Relaxed structures: Fm-3m SrCl2(111) on Fm-3m Mg2Sn(111)

1 cell of SrCl2(111) on 1 of Mg2Sn(111), with [1-10] along [10-1]; the film is strained by −3.2% and −3.2% in the plane and +4.5% along its normal. The learned potential PET-MAD placed the film on the substrate, for up to three pairs of terminations. DFT then relaxed up to 6 Å on each side of the interface, with the rest of the substrate held and the rest of the film rigid, and the same atoms of each slab alone.

The interface (10 Cl, 12 Mg, 6 Sn and 5 Sr atoms), relaxed in r2SCAN+rVV10:
33
Lattice="4.7641 0 0 -2.382 4.1258 0 0 0 56" pbc="T T F"
Mg -2.38 4.125 6.734
Sn 2.382 1.374 7.384
Mg 0.003 2.749 8.473
Mg 2.385 1.374 10.357
Sn 0 2.751 11.362
Mg 0 0 12.335
Mg 0 2.751 14.28
Sn 0 0 15.252
Mg 2.382 1.375 16.225
Mg 0 0 18.17
Sn 2.382 1.375 19.142
Mg 0 2.751 20.115
Mg 2.382 1.375 22.059
Sn 0 2.751 23.032
Mg -2.381 4.125 24.042
Mg -0.006 2.753 25.936
Sn 4.762 0 27.015
Mg 2.382 1.374 27.675
Cl 2.373 1.378 30.171
Sr 4.755 0.002 31.16
Cl -0.009 2.753 32.256
Cl 4.755 0.002 34.245
Sr -0.01 2.752 35.345
Cl 2.372 1.377 36.435
Cl -0.009 2.752 38.457
Sr 2.373 1.377 39.547
Cl 4.754 0.002 40.637
Cl 2.373 1.377 42.659
Sr 4.755 0.002 43.749
Cl -0.007 2.754 44.838
Cl 2.351 4.114 46.841
Sr -0.031 2.739 47.934
Cl 2.354 1.366 49.118

The strained slab of Fm-3m SrCl2(111) alone (10 Cl and 5 Sr atoms), relaxed in r2SCAN+rVV10:
15
Lattice="4.7641 0 0 -2.382 4.1258 0 0 0 33.6" pbc="T T F"
Cl 2.373 1.369 7.222
Sr 2.372 4.122 8.419
Cl -0.01 2.746 9.512
Cl 2.372 4.121 11.516
Sr -0.009 2.747 12.605
Cl 2.373 1.371 13.695
Cl -0.009 2.747 15.717
Sr 2.373 1.371 16.807
Cl 2.372 4.122 17.897
Cl 2.373 1.371 19.919
Sr 2.373 4.122 21.009
Cl -0.007 2.748 22.098
Cl 2.351 4.109 24.101
Sr -0.031 2.733 25.194
Cl 2.354 1.361 26.378
